Relaxed point defects in PbTi2O6 (C2/m)

Each is one defect in a periodic cell, named by the atoms that it adds and removes. Nearby atoms may have rearranged, and its site needn't be the most stable one. Unless it was free, the lattice is the bulk crystal's, which may come from another functional.

O in place of one Pb atom (O49Pb7Ti16, charge -4), loosely relaxed in r2SCAN:
72
Lattice="-9.8263 0 -0.0063 2.9283 -7.3154 -6.038 -2.9283 -7.3154 6.038" pbc="T T T"
O -0.815 -7.254 -5.423
O -3.04 -9.096 -4.205
O -3.036 -5.46 -4.165
O 1.88 -7.038 -4.052
Ti -4.913 -9.147 -3.866
Ti -4.89 -5.46 -3.811
Ti 0.148 -7.286 -3.737
O -0.311 -9.123 -3.558
O -5.246 -7.302 -3.606
O -0.356 -5.468 -3.557
O -1.683 -10.937 -2.668
O -6.589 -9.132 -2.647
O -1.637 -3.662 -2.571
Ti -6.981 -7.296 -2.473
O -1.644 -7.307 -2.533
O -6.492 -5.464 -2.489
Ti -2.068 -9.135 -2.385
Ti -2.061 -5.494 -2.357
Ti -6.962 -10.962 -2.333
Ti -6.934 -3.65 -2.293
O -8.781 -10.89 -1.889
O -3.851 -9.136 -1.888
O -8.766 -3.726 -1.894
O -8.787 -7.346 -1.822
O -3.838 -5.486 -1.843
O -6.09 -10.893 -0.653
O -1.2 -9.16 -0.67
O -6.095 -7.33 -0.676
O -1.171 -5.541 -0.651
O -1.335 -2.213 -0.701
O -1.337 -12.497 -0.61
O -6.096 -3.652 -0.599
Pb -4.912 -12.773 0.008
Pb 0.002 -10.95 -0.011
Pb -4.868 -9.072 -0.032
Pb -0.018 -7.356 -0.01
Pb -4.911 -5.528 -0.008
Pb -9.732 -3.818 0.018
Pb -4.879 -1.794 0.018
O -1.47 -1.192 0.181
O -8.464 -12.477 0.594
O -3.716 -10.92 0.629
O -3.694 -3.672 0.61
O -8.502 -2.129 0.551
O -8.645 -9.146 0.66
O -3.714 -7.296 0.679
O -8.59 -5.562 0.651
O -5.978 -9.155 1.833
O -1.025 -7.309 1.832
O -5.957 -5.503 1.846
O -1.017 -10.925 1.878
O -1.034 -3.741 1.856
Ti -2.832 -10.973 2.314
Ti -2.852 -3.636 2.3
Ti -7.813 -9.125 2.359
Ti -7.73 -5.491 2.379
O -3.264 -9.138 2.499
O -8.173 -7.308 2.547
Ti -2.804 -7.3 2.492
O -3.251 -5.474 2.57
O -8.153 -3.689 2.592
O -8.138 -10.928 2.653
O -9.502 -9.128 3.542
Ti -5.03 -9.134 3.562
O -4.578 -7.326 3.567
O -9.499 -5.477 3.568
Ti -9.957 -7.298 3.765
Ti -4.92 -5.46 3.806
O -11.702 -7.321 4.132
O -6.795 -9.09 4.176
O -6.779 -5.498 4.18
O -9.035 -7.312 5.432

O in place of one Pb atom (O49Pb7Ti16, charge +1, atomic moments summing to 0.9 μB), loosely relaxed in r2SCAN:
72
Lattice="-9.8263 0 -0.0063 2.9283 -7.3154 -6.038 -2.9283 -7.3154 6.038" pbc="T T T"
O -0.792 -7.304 -5.508
O -3.017 -9.059 -4.223
O 1.864 -7.297 -4.163
O -3.043 -5.475 -4.247
O -5.303 -7.303 -3.769
Ti 0.113 -7.308 -3.8
O -0.348 -9.143 -3.606
Ti -4.812 -5.508 -3.639
O -0.372 -5.474 -3.614
Ti -4.74 -8.993 -3.544
O -1.696 -10.936 -2.652
O -6.536 -9.153 -2.551
O -1.653 -7.311 -2.596
Ti -7.13 -7.326 -2.502
O -6.532 -5.509 -2.513
Ti -2.037 -5.512 -2.453
O -1.648 -3.69 -2.543
Ti -1.999 -9.125 -2.39
Ti -7.052 -3.681 -2.353
Ti -7.076 -10.955 -2.347
O -3.9 -5.514 -1.955
O -3.863 -9.128 -1.873
O -8.821 -10.86 -1.818
O -8.849 -7.316 -1.845
O -8.805 -3.742 -1.822
O -6.101 -10.968 -0.683
O -6.079 -7.342 -0.72
O -6.061 -3.672 -0.695
O -1.264 -9.075 -0.64
O -1.308 -5.617 -0.649
O -1.32 -12.44 -0.532
O -1.235 -2.084 -0.508
O -9.025 -13.999 -0.18
Pb -4.891 -12.782 -0.052
Pb -5.01 -5.515 -0.09
Pb -0.071 -10.814 0.036
Pb -5.032 -9.134 -0.034
Pb -0.194 -3.861 -0.047
Pb -4.89 -1.848 -0.017
Pb -0.082 -7.343 0.057
O -8.377 -12.851 0.261
O -3.767 -10.85 0.637
O -3.741 -7.311 0.628
O -3.721 -3.78 0.6
O -8.698 -9.071 0.673
O -8.714 -5.596 0.662
O -8.345 -2.857 1.055
O -5.953 -5.554 1.809
O -1.086 -10.918 1.898
O -5.973 -9.155 1.871
O -1.075 -3.764 1.908
O -1.136 -7.316 2.047
O -8.277 -11.041 2.253
Ti -2.924 -10.941 2.311
Ti -3.012 -7.302 2.283
Ti -7.705 -5.586 2.282
Ti -2.92 -3.68 2.283
O -8.171 -3.616 2.286
Ti -7.721 -9.232 2.38
O -8.138 -7.367 2.574
O -3.231 -9.115 2.712
O -3.233 -5.495 2.706
O -9.402 -5.442 3.497
O -9.482 -9.172 3.563
O -4.587 -7.3 3.627
Ti -9.761 -7.295 3.682
Ti -4.882 -9.139 3.91
Ti -4.912 -5.442 3.882
O -6.813 -5.362 4.123
O -6.795 -9.261 4.179
O -11.609 -7.043 4.629
O -9.014 -7.313 5.39

O in place of one Pb atom (O49Pb7Ti16, charge +3, atomic moments summing to 0.9 μB), loosely relaxed in r2SCAN:
72
Lattice="-9.8263 0 -0.0063 2.9283 -7.3154 -6.038 -2.9283 -7.3154 6.038" pbc="T T T"
O -0.814 -7.269 -5.483
O 1.828 -7.516 -4.541
O -3.012 -9.08 -4.262
O -2.982 -5.411 -4.192
O -5.329 -7.31 -3.868
Ti -0.079 -7.305 -3.812
O -0.348 -9.139 -3.574
Ti -4.75 -9.021 -3.606
Ti -4.747 -5.618 -3.564
O -0.343 -5.432 -3.501
O -6.566 -9.132 -2.694
O -6.563 -5.515 -2.652
O -1.683 -10.948 -2.619
O -1.672 -7.288 -2.649
Ti -2.026 -9.158 -2.45
Ti -2.02 -5.458 -2.421
Ti -7.064 -10.95 -2.348
Ti -6.972 -7.333 -2.305
Ti -7.023 -3.693 -2.295
O -1.536 -3.6 -2.158
O -8.77 -7.311 -2.011
O -8.824 -10.937 -1.866
O -3.883 -9.109 -1.934
O -3.879 -5.533 -1.89
O -8.786 -3.606 -1.775
O -6.042 -10.845 -0.738
O -1.28 -9.044 -0.698
O -6.1 -7.357 -0.7
O -6.021 -3.773 -0.709
O -1.298 -12.527 -0.558
O -1.293 -5.699 -0.641
O -1.333 -1.744 -0.158
Pb -4.955 -12.733 -0.096
Pb -0.213 -10.813 -0.064
Pb -0.195 -3.942 -0.073
Pb -4.955 -1.842 -0.096
Pb -4.82 -9.122 0.036
Pb -0.009 -7.353 -0.049
Pb -4.827 -5.529 0.075
O -0.563 -0.779 0.401
O -8.69 -9.091 0.614
O -8.66 -5.612 0.6
O -3.699 -3.666 0.585
O -3.748 -10.943 0.688
O -3.737 -7.331 0.665
O -8.341 -11.773 1.024
O -8.343 -2.883 0.991
O -1.079 -3.758 1.837
O -1.07 -10.871 1.925
O -5.96 -9.161 1.884
O -1.018 -7.34 1.863
O -5.959 -5.541 1.851
O -8.198 -3.612 2.241
O -8.197 -11.035 2.269
Ti -7.822 -9.066 2.297
Ti -7.73 -5.562 2.267
Ti -2.907 -3.693 2.293
Ti -2.841 -10.92 2.372
O -3.352 -9.118 2.518
O -8.122 -7.319 2.545
Ti -2.761 -7.308 2.529
O -3.328 -5.518 2.549
O -9.409 -9.194 3.533
O -9.446 -5.435 3.516
Ti -5.053 -9.087 3.571
Ti -9.949 -7.293 3.709
O -4.615 -7.34 3.733
Ti -4.95 -5.481 3.85
O -6.833 -9.284 4.127
O -6.829 -5.343 4.114
O -11.675 -7.325 4.172
O -9.014 -7.292 5.404

O in place of one Pb atom (O49Pb7Ti16, charge -1, atomic moments summing to 0.9 μB), loosely relaxed in r2SCAN:
72
Lattice="-9.8263 0 -0.0063 2.9283 -7.3154 -6.038 -2.9283 -7.3154 6.038" pbc="T T T"
O -0.823 -7.272 -5.409
O 1.781 -7.613 -4.614
O -3.065 -9.122 -4.232
O -3.018 -5.382 -4.162
Ti -4.941 -9.182 -3.898
Ti -4.924 -5.472 -3.871
Ti -0.08 -7.303 -3.704
O -0.38 -9.138 -3.578
O -5.269 -7.324 -3.614
O -0.343 -5.445 -3.528
O -1.698 -10.947 -2.654
O -6.612 -9.148 -2.703
O -6.636 -5.515 -2.713
O -1.677 -7.288 -2.587
Ti -2.117 -9.166 -2.388
Ti -2.105 -5.435 -2.35
Ti -6.96 -10.975 -2.345
Ti -6.831 -7.336 -2.294
Ti -6.919 -3.687 -2.297
O -1.576 -3.596 -2.255
O -8.707 -7.329 -2.037
O -8.792 -10.888 -1.932
O -3.882 -9.142 -1.877
O -8.76 -3.711 -1.861
O -3.858 -5.518 -1.819
O -6.084 -10.864 -0.659
O -1.171 -9.119 -0.714
O -1.142 -5.602 -0.657
O -1.335 -12.475 -0.584
O -6.092 -7.343 -0.644
O -6.091 -3.772 -0.62
O -1.468 -1.739 -0.312
Pb -9.777 -7.37 -0.066
Pb -4.957 -12.766 -0.011
Pb 0.002 -10.924 -0.026
Pb -4.807 -9.135 0.037
Pb -9.757 -3.861 0.002
Pb -4.943 -1.822 -0.018
Pb -4.813 -5.505 0.089
O -0.856 -0.576 0.143
O -8.472 -12.48 0.541
O -8.572 -2.16 0.525
O -8.619 -9.14 0.641
O -8.578 -5.607 0.629
O -3.701 -3.638 0.594
O -3.75 -10.955 0.693
O -3.73 -7.331 0.677
O -1.006 -7.342 1.828
O -1.044 -3.761 1.809
O -1.036 -10.847 1.879
O -5.955 -9.162 1.9
O -5.96 -5.538 1.865
Ti -2.858 -3.651 2.319
Ti -2.8 -10.945 2.382
Ti -7.817 -9.141 2.374
Ti -7.732 -5.521 2.372
O -3.308 -9.131 2.519
Ti -2.757 -7.299 2.5
O -3.289 -5.484 2.517
O -8.149 -10.956 2.643
O -8.182 -7.332 2.556
O -8.168 -3.712 2.563
O -9.464 -9.154 3.611
Ti -5.032 -9.085 3.602
O -4.56 -7.314 3.638
O -9.493 -5.488 3.593
Ti -9.956 -7.311 3.739
Ti -4.942 -5.457 3.838
O -11.7 -7.32 4.129
O -6.794 -9.109 4.209
O -6.798 -5.498 4.21
O -9.03 -7.301 5.451

O in place of one Pb atom (O49Pb7Ti16, charge -3, atomic moments summing to 0.8 μB), loosely relaxed in r2SCAN:
72
Lattice="-9.8263 0 -0.0063 2.9283 -7.3154 -6.038 -2.9283 -7.3154 6.038" pbc="T T T"
O -0.836 -7.275 -5.393
O -3.038 -9.094 -4.213
O -3.027 -5.46 -4.182
O 1.86 -7.043 -4.052
Ti -4.912 -9.146 -3.865
Ti -4.891 -5.461 -3.824
Ti 0.125 -7.267 -3.706
O -0.308 -9.117 -3.59
O -5.253 -7.302 -3.622
O -0.375 -5.452 -3.563
O -1.674 -10.935 -2.666
O -6.585 -9.132 -2.648
O -1.651 -3.644 -2.559
Ti -6.99 -7.297 -2.486
O -1.64 -7.299 -2.504
O -6.492 -5.468 -2.492
Ti -2.067 -9.133 -2.389
Ti -6.968 -10.961 -2.339
Ti -2.068 -5.478 -2.342
Ti -6.939 -3.658 -2.306
O -8.786 -10.881 -1.899
O -3.851 -9.143 -1.902
O -8.773 -3.727 -1.89
O -8.793 -7.342 -1.818
O -3.838 -5.488 -1.837
O -6.085 -10.894 -0.656
O -1.199 -9.167 -0.674
O -6.085 -7.333 -0.683
O -1.246 -2.19 -0.715
O -1.331 -12.503 -0.605
O -1.154 -5.518 -0.648
O -6.099 -3.661 -0.599
Pb -4.869 -9.078 -0.053
Pb -4.91 -12.772 0.012
Pb -0.002 -10.947 -0.016
Pb -0.035 -7.361 -0.015
Pb -4.915 -5.525 -0.007
Pb -9.681 -3.851 0.043
Pb -4.906 -1.799 0.007
O -1.387 -1.245 0.199
O -8.504 -2.135 0.548
O -8.472 -12.474 0.588
O -3.73 -10.918 0.632
O -3.701 -3.664 0.598
O -8.656 -9.144 0.666
O -3.724 -7.303 0.672
O -8.574 -5.595 0.66
O -5.995 -9.134 1.814
O -1.022 -7.313 1.837
O -5.957 -5.507 1.848
O -1.031 -3.742 1.841
O -1.018 -10.914 1.882
Ti -2.832 -10.964 2.325
Ti -2.851 -3.635 2.294
Ti -7.838 -9.125 2.353
Ti -7.724 -5.496 2.391
O -3.276 -9.133 2.496
Ti -2.801 -7.294 2.494
O -8.171 -7.311 2.574
O -3.259 -5.475 2.564
O -8.159 -3.695 2.58
O -8.14 -10.93 2.652
Ti -5.056 -9.122 3.491
O -9.492 -9.131 3.569
O -4.58 -7.329 3.585
O -9.504 -5.476 3.576
Ti -9.96 -7.294 3.767
Ti -4.917 -5.455 3.815
O -11.708 -7.325 4.13
O -6.772 -9.104 4.203
O -6.782 -5.491 4.207
O -9.032 -7.295 5.441

Ti in place of one O atom (O47Pb8Ti17, charge +4), loosely relaxed in r2SCAN:
72
Lattice="-9.8263 0 -0.0063 2.9283 -7.3154 -6.038 -2.9283 -7.3154 6.038" pbc="T T T"
O -0.775 -7.346 -5.481
O -2.844 -9.1 -4.241
O -2.993 -5.517 -4.21
O 1.83 -7.286 -4.029
Ti -0.048 -7.28 -3.854
Ti -4.583 -9.158 -3.823
Ti -4.727 -5.438 -3.666
O -5.175 -7.401 -3.396
O -0.274 -5.513 -3.377
O -0.048 -9.098 -3.119
O -1.658 -10.973 -2.678
O -1.682 -3.632 -2.579
Ti -6.724 -7.252 -2.465
O -6.646 -5.459 -2.467
Ti -6.869 -11.06 -2.402
O -1.575 -7.33 -2.441
Ti -2.012 -5.465 -2.251
Ti -7.041 -3.611 -2.274
Ti -2.017 -9.177 -2.222
O -7.278 -9.069 -2.121
O -3.834 -9.146 -1.878
O -3.875 -5.466 -1.878
O -8.827 -3.52 -1.824
O -8.81 -11.148 -1.73
Ti -8.94 -9.36 -1.347
O -6.075 -10.949 -0.685
O -1.02 -9.459 -0.675
O -6.111 -7.303 -0.668
O -1.281 -12.944 -0.627
O -1.291 -5.241 -0.563
O -6.091 -3.64 -0.623
O -1.263 -1.775 -0.643
Pb -4.953 -1.802 -0.185
Pb -4.96 -12.781 -0.088
Pb -4.89 -9.137 -0.007
Pb -9.717 -6.923 0.018
Pb -4.931 -5.497 -0.036
Pb -0.061 -3.483 0.027
Pb -0.058 -0.097 -0.007
Pb -0.123 -11.397 0.256
O -8.51 -9.462 0.465
O -3.717 -11.045 0.616
O -3.715 -7.3 0.553
O -3.683 -3.519 0.567
O -8.657 -13.027 0.706
O -8.585 -5.102 0.672
O -8.609 -1.762 0.677
O -5.971 -9.139 1.8
O -1.057 -7.274 1.837
O -5.954 -5.472 1.811
O -1.043 -3.577 1.928
O -1.102 -10.936 1.976
Ti -7.778 -9.153 2.25
O -8.233 -7.304 2.207
Ti -2.914 -3.682 2.198
Ti -2.954 -10.958 2.341
Ti -2.857 -7.31 2.265
Ti -7.749 -5.478 2.292
O -3.326 -9.129 2.418
O -3.251 -5.469 2.437
O -8.226 -11.017 2.464
O -8.183 -3.51 2.66
O -4.567 -7.292 3.445
O -9.426 -9.13 3.495
O -9.472 -5.514 3.488
Ti -4.997 -9.105 3.612
Ti -9.988 -7.349 3.612
Ti -4.995 -5.482 3.631
O -6.825 -9.102 4.039
O -6.805 -5.495 4.11
O -11.741 -7.354 4.153
O -9.003 -7.292 5.32

Ti in place of one O atom (O47Pb8Ti17, charge +6), loosely relaxed in r2SCAN:
72
Lattice="-9.8263 0 -0.0063 2.9283 -7.3154 -6.038 -2.9283 -7.3154 6.038" pbc="T T T"
O -0.823 -7.316 -5.397
O 1.82 -7.315 -4.261
O -2.993 -9.049 -4.131
O -2.993 -5.587 -4.128
Ti -4.773 -9.08 -3.661
Ti 0.012 -7.315 -3.699
Ti -4.773 -5.552 -3.654
O -5.31 -7.315 -3.603
O -0.36 -9.12 -3.449
O -0.36 -5.511 -3.45
Ti -7.11 -7.316 -2.652
O -1.629 -11.022 -2.569
O -1.625 -3.609 -2.563
Ti -2.032 -9.208 -2.323
Ti -2.031 -5.423 -2.323
Ti -6.99 -10.868 -2.223
O -6.474 -9.011 -2.168
O -1.546 -7.316 -2.197
O -6.473 -5.621 -2.168
Ti -6.99 -3.762 -2.221
O -3.843 -9.198 -1.854
O -3.843 -5.428 -1.854
O -8.794 -11.007 -1.808
O -8.736 -7.315 -1.833
O -8.793 -3.621 -1.809
O -1.209 -12.91 -0.726
O -1.207 -1.714 -0.728
O -6.029 -11.07 -0.591
O -1.166 -9.338 -0.562
O -1.16 -5.297 -0.564
O -6.023 -3.563 -0.591
Pb -0.282 -7.317 -0.19
Pb -4.923 -12.88 -0.009
Pb -0.109 -11.161 0.019
Pb -0.115 -3.468 0.013
Pb -4.917 -1.752 -0.012
Pb -4.629 -9.42 0.101
Pb -4.623 -5.211 0.104
O -3.933 -7.314 0.472
O -3.588 -11.218 0.607
O -8.381 -8.768 0.614
O -8.383 -5.864 0.614
O -3.578 -3.412 0.603
O -8.677 -12.85 0.654
O -8.677 -1.781 0.653
Ti -7.25 -7.312 0.899
O -6.058 -8.851 1.663
O -6.061 -5.785 1.665
O -1.054 -7.318 1.763
O -1.002 -11.128 1.956
O -1.002 -3.504 1.955
O -3.367 -9.172 2.197
Ti -2.889 -7.317 2.204
O -3.369 -5.458 2.195
Ti -2.811 -11.03 2.381
Ti -2.81 -3.603 2.385
O -8.279 -11.076 2.456
Ti -7.862 -9.33 2.511
Ti -7.86 -5.301 2.517
O -8.277 -3.555 2.461
O -7.982 -7.315 2.624
O -4.501 -7.316 3.4
O -9.512 -9.177 3.462
O -9.512 -5.455 3.461
Ti -4.975 -9.103 3.627
Ti -9.941 -7.316 3.635
Ti -4.976 -5.528 3.633
O -11.739 -7.309 4.018
O -6.786 -9.227 4.098
O -6.787 -5.403 4.103
O -9.044 -7.316 5.322
Pb -12.686 -7.314 5.946

Ti in place of one O atom (O47Pb8Ti17, charge +5, atomic moments summing to 0.8 μB), loosely relaxed in r2SCAN:
72
Lattice="-9.8263 0 -0.0063 2.9283 -7.3154 -6.038 -2.9283 -7.3154 6.038" pbc="T T T"
O -0.764 -7.371 -5.517
O -2.836 -9.123 -4.233
O -2.987 -5.513 -4.211
O 1.833 -7.263 -4.023
Ti -0.044 -7.285 -3.89
Ti -4.586 -9.164 -3.834
Ti -4.741 -5.417 -3.699
O -5.153 -7.393 -3.424
O -0.301 -5.51 -3.45
O -0.028 -9.11 -3.158
O -1.63 -10.967 -2.618
O -1.546 -7.338 -2.471
Ti -6.694 -7.237 -2.485
O -6.588 -5.433 -2.53
O -1.663 -3.654 -2.526
Ti -6.838 -11.064 -2.402
Ti -2.026 -5.489 -2.298
Ti -7.036 -3.602 -2.3
Ti -2.029 -9.17 -2.242
O -7.245 -9.067 -2.186
O -3.839 -9.148 -1.885
O -3.88 -5.429 -1.909
O -8.819 -3.556 -1.84
O -8.79 -11.124 -1.667
Ti -8.915 -9.335 -1.412
O -6.065 -10.933 -0.69
O -0.979 -9.347 -0.684
O -6.105 -7.286 -0.688
O -1.305 -12.942 -0.601
O -1.275 -5.325 -0.573
O -6.089 -3.654 -0.642
O -1.263 -1.808 -0.617
Pb -4.958 -1.818 -0.182
Pb -4.942 -12.771 -0.074
Pb -4.889 -9.124 0.001
Pb -4.93 -5.494 -0.044
Pb -0.051 -3.528 0.017
Pb -0.073 -0.112 0.009
Pb -9.818 -6.982 0.166
Pb -0.135 -11.396 0.252
O -8.474 -9.162 0.4
O -3.721 -11.019 0.612
O -3.718 -7.288 0.577
O -8.593 -5.199 0.641
O -3.692 -3.558 0.565
O -8.666 -13.037 0.684
O -8.612 -1.795 0.677
O -5.965 -9.137 1.814
O -5.946 -5.467 1.824
O -1.091 -7.335 1.912
O -1.047 -3.633 1.925
O -1.111 -10.872 1.951
Ti -2.914 -3.696 2.188
O -8.265 -10.972 2.288
Ti -2.959 -10.959 2.344
Ti -7.768 -9.115 2.255
O -8.257 -7.285 2.271
Ti -2.91 -7.32 2.315
Ti -7.727 -5.485 2.316
O -3.364 -9.136 2.437
O -3.262 -5.475 2.484
O -8.174 -3.543 2.623
O -9.41 -9.129 3.524
O -4.582 -7.301 3.495
O -9.491 -5.519 3.507
Ti -5.003 -9.125 3.639
Ti -9.985 -7.351 3.702
Ti -4.994 -5.479 3.656
O -6.836 -9.132 4.04
O -6.816 -5.5 4.117
O -11.756 -7.371 4.186
O -9.017 -7.293 5.373

Pb in place of one O atom (O47Pb9Ti16, charge +2), loosely relaxed in r2SCAN:
72
Lattice="-9.8263 0 -0.0063 2.9283 -7.3154 -6.038 -2.9283 -7.3154 6.038" pbc="T T T"
Pb 2.847 -7.307 -5.987
O -0.786 -7.369 -5.531
O -2.958 -9.198 -4.226
O -2.94 -5.533 -4.205
O 1.855 -7.343 -4.035
Ti -0.046 -7.381 -3.919
Ti -4.723 -9.253 -3.738
Ti -4.735 -5.414 -3.725
O -5.063 -7.343 -3.524
O -0.236 -5.532 -3.468
O -0.262 -9.163 -3.422
O -1.691 -11.029 -2.636
O -6.489 -5.459 -2.6
O -1.671 -3.657 -2.649
O -6.615 -9.175 -2.496
Ti -6.587 -7.378 -2.53
O -1.481 -7.355 -2.421
Ti -6.865 -3.577 -2.427
Ti -7.015 -11.01 -2.308
Ti -2.032 -9.214 -2.313
Ti -2.005 -5.488 -2.304
O -8.824 -11.105 -1.864
O -3.861 -9.114 -1.893
O -3.804 -5.525 -1.849
O -8.73 -3.696 -1.832
Pb -8.654 -5.887 -1.394
O -6.084 -7.278 -0.7
O -1.052 -5.25 -0.721
O -6.079 -3.708 -0.678
O -1.258 -12.866 -0.619
O -6.133 -10.95 -0.602
O -1.424 -9.554 -0.591
O -1.283 -1.773 -0.622
Pb -5.004 -12.801 -0.104
Pb -4.954 -1.891 -0.113
Pb -0.017 -11.174 0.002
Pb -4.895 -9.142 -0.036
Pb -4.837 -5.498 0.023
Pb -0.089 -3.419 0.062
Pb -0.318 -7.803 0.174
O -3.73 -11.039 0.579
O -8.625 -9.454 0.61
O -3.685 -7.359 0.609
O -8.536 -5.065 0.622
O -3.685 -3.624 0.594
O -8.609 -12.878 0.676
O -8.656 -1.757 0.684
O -5.941 -9.064 1.8
O -5.979 -5.564 1.826
O -1.027 -10.988 1.881
O -1.046 -3.678 1.916
O -1.157 -7.335 2.058
Ti -2.885 -10.971 2.221
Ti -7.759 -9.088 2.221
O -8.311 -7.295 2.264
Ti -7.793 -5.489 2.277
Ti -2.873 -3.697 2.328
Ti -2.948 -7.329 2.415
O -3.345 -5.507 2.433
O -3.27 -9.174 2.502
O -8.065 -10.956 2.576
O -8.153 -3.651 2.658
O -9.439 -9.1 3.506
O -4.591 -7.338 3.549
Ti -5.019 -9.176 3.648
O -9.451 -5.511 3.578
Ti -9.977 -7.294 3.726
Ti -5.032 -5.516 3.668
O -6.818 -9.101 4.099
O -6.832 -5.551 4.139
O -11.769 -7.302 4.28
O -9.036 -7.358 5.418

Pb in place of one O atom (O47Pb9Ti16, charge +4), loosely relaxed in r2SCAN:
72
Lattice="-9.8263 0 -0.0063 2.9283 -7.3154 -6.038 -2.9283 -7.3154 6.038" pbc="T T T"
O -0.855 -7.314 -5.372
O 1.791 -7.316 -4.306
O -3.018 -9.069 -4.137
O -3.017 -5.568 -4.138
Ti -4.811 -9.109 -3.663
Ti -0.038 -7.315 -3.71
Ti -4.811 -5.522 -3.663
O -5.309 -7.315 -3.564
O -0.319 -9.123 -3.393
O -0.318 -5.508 -3.389
Ti -7.13 -7.316 -2.724
O -1.641 -11.007 -2.575
O -1.643 -3.623 -2.576
Ti -2.06 -9.199 -2.331
O -6.53 -9.04 -2.28
O -1.574 -7.316 -2.302
O -6.53 -5.593 -2.278
Ti -2.059 -5.43 -2.331
Ti -6.938 -10.913 -2.241
Ti -6.939 -3.72 -2.238
O -8.771 -11.024 -1.821
O -3.865 -9.157 -1.824
O -8.74 -7.315 -1.813
O -3.864 -5.467 -1.825
O -8.772 -3.606 -1.819
O -1.139 -12.839 -0.72
O -1.135 -1.791 -0.723
O -6 -11.022 -0.582
O -1.293 -9.279 -0.561
O -1.29 -5.355 -0.562
O -5.999 -3.608 -0.58
Pb -0.305 -7.316 -0.156
Pb -4.97 -12.881 -0.033
Pb -4.966 -1.751 -0.03
Pb -9.817 -11.007 0.053
Pb -9.818 -3.624 0.054
Pb -4.519 -9.47 0.166
Pb -4.513 -5.156 0.168
Pb -6.921 -7.317 0.283
O -3.944 -7.313 0.536
O -3.554 -11.284 0.636
O -8.657 -9.086 0.641
O -8.657 -5.545 0.642
O -3.545 -3.345 0.631
O -8.649 -12.832 0.671
O -8.651 -1.797 0.673
O -6.025 -9.097 1.733
O -6.027 -5.545 1.73
O -1.082 -7.315 1.791
O -0.982 -11.087 1.948
O -0.982 -3.548 1.948
O -3.332 -9.181 2.21
O -3.336 -5.447 2.209
Ti -2.904 -7.316 2.265
Ti -2.775 -11.04 2.423
Ti -7.842 -9.23 2.411
Ti -7.842 -5.403 2.41
Ti -2.777 -3.591 2.425
O -8.234 -11.034 2.545
O -8.145 -7.316 2.469
O -8.233 -3.597 2.541
O -4.53 -7.315 3.426
O -9.492 -9.165 3.54
O -9.489 -5.467 3.543
Ti -9.904 -7.317 3.591
Ti -5 -9.124 3.688
Ti -5 -5.506 3.688
O -11.738 -7.311 4.023
O -6.797 -9.122 4.14
O -6.796 -5.506 4.141
O -9.066 -7.317 5.349
Pb -12.685 -7.315 5.925

Pb in place of one O atom (O47Pb9Ti16, charge +6), loosely relaxed in r2SCAN:
72
Lattice="-9.8263 0 -0.0063 2.9283 -7.3154 -6.038 -2.9283 -7.3154 6.038" pbc="T T T"
O -0.822 -7.314 -5.507
O 1.797 -7.311 -4.263
O -2.969 -9.026 -4.182
O -2.966 -5.611 -4.184
Ti -0.065 -7.315 -3.871
Ti -4.746 -9.1 -3.684
Ti -4.741 -5.533 -3.686
O -5.312 -7.315 -3.634
O -0.257 -9.106 -3.421
O -0.254 -5.525 -3.41
Ti -7.056 -7.317 -2.723
O -1.637 -11.003 -2.63
O -1.645 -3.628 -2.636
Ti -2.024 -9.211 -2.388
Ti -2.023 -5.418 -2.384
Ti -6.952 -10.875 -2.261
O -1.471 -7.317 -2.313
Ti -6.953 -3.761 -2.255
O -6.461 -9.009 -2.203
O -6.469 -5.632 -2.188
O -3.827 -9.139 -1.887
O -3.827 -5.495 -1.888
O -8.769 -11.006 -1.839
O -8.771 -3.62 -1.835
O -8.499 -7.326 -1.479
O -1.127 -12.841 -0.67
O -1.127 -1.787 -0.666
O -5.984 -11.035 -0.623
O -1.324 -9.31 -0.586
O -1.323 -5.32 -0.586
O -5.988 -3.6 -0.616
Pb -0.514 -7.314 -0.193
Pb -4.968 -12.862 -0.108
Pb -4.965 -1.772 -0.107
Pb -9.777 -10.985 0.055
Pb -4.514 -9.422 0.087
Pb -4.515 -5.21 0.088
Pb -9.773 -3.646 0.056
Pb -7.286 -7.315 0.33
O -3.806 -7.314 0.455
O -3.561 -11.256 0.599
O -3.557 -3.377 0.595
O -8.619 -12.813 0.653
O -8.737 -9.057 0.681
O -8.741 -5.591 0.675
O -8.624 -1.81 0.654
O -6.155 -8.853 1.37
O -6.156 -5.78 1.378
O -1.11 -7.32 1.811
O -0.964 -11.1 1.939
O -0.964 -3.539 1.934
O -3.393 -9.18 2.223
Ti -2.939 -7.318 2.244
O -3.396 -5.45 2.219
Ti -2.772 -11.039 2.365
Ti -2.772 -3.594 2.365
O -8.213 -11.056 2.52
Ti -7.878 -9.255 2.469
O -8.166 -7.319 2.489
Ti -7.875 -5.384 2.471
O -8.213 -3.581 2.503
O -4.551 -7.316 3.407
O -9.493 -9.183 3.523
O -9.491 -5.454 3.521
Ti -9.94 -7.319 3.58
Ti -4.894 -9.125 3.766
Ti -4.894 -5.507 3.76
O -6.739 -9.153 4.046
O -11.753 -7.307 4.034
O -6.739 -5.477 4.047
O -9.053 -7.319 5.31
Pb -12.6 -7.312 5.976
